Tetragonal BaMgZn5P2 from first principles

This crystal was modelled from BaMgPd5P2 (P4/mmm; itself a constructed crystal) by replacing Pd by Ni, then replacing Ni by Zn.

PBEsol: plane-wave DFT (GPAW), gave the structure
HSE06: hybrid DFT (VASP), at the PBEsol geometry
MACE-MPA-0: machine-learned potential, relaxed for itself

Computing times, on virtual CPUs of a shared AMD EPYC server
Method | k-points | One run
PBEsol (GPAW) | 8×8×4 | 1.8 min on 6 CPUs
r2SCAN (VASP) | 8×8×4 | not given
HSE06 (VASP) | 8×8×4 | not given
MACE-MPA-0 | n/a | under 1 s on 1 CPU
One run is the wall time to compute the 9-atom cell from scratch, at fixed geometry with those k-points, plus any analysis of its bands, orbitals and charges, which differs between methods. HSE06 (VASP) takes its exact exchange from every second k-point along each axis.

The cell's proportions changed by 26% as it relaxed. In a related crystal, the density of states at E_F still moved on a denser k-mesh. The formation energy's elemental references include orthorhombic P. HSE06 tends to make a metal's bands too wide and its moments too large, so a GGA is often nearer to measurement. The density of states is a broadened average over interpolated bands, and can be 20% or more from the value at the Fermi level itself.

Property | Method and value
Formation energy (eV/atom) | PBEsol gives −0.302, MACE-MPA-0 gives −0.306
Volume per atom (Å³) | PBEsol gives 18.32, MACE-MPA-0 gives 19.29
Bulk modulus (GPa) | MACE-MPA-0 gives 52
Density of states at E_F (states/eV per atom) | PBEsol gives 0.33, HSE06 gives 0.26

It has no band gap in PBEsol. It has none in HSE06 either.

At 0 K, MACE-MPA-0 finds no imaginary vibration in a supercell of 36 atoms.

{"space_group": "P4/mmm (No. 123)", "abc_angstrom": [3.892, 3.892, 10.881], "angles": [90, 90, 90], "sites": [["Mg", "1b", 0, 0, 0.5], ["P", "2h", 0.5, 0.5, 0.1684], ["Zn", "1d", 0.5, 0.5, 0.5], ["Zn", "4i", 0, 0.5, 0.3066], ["Ba", "1a", 0, 0, 0]]}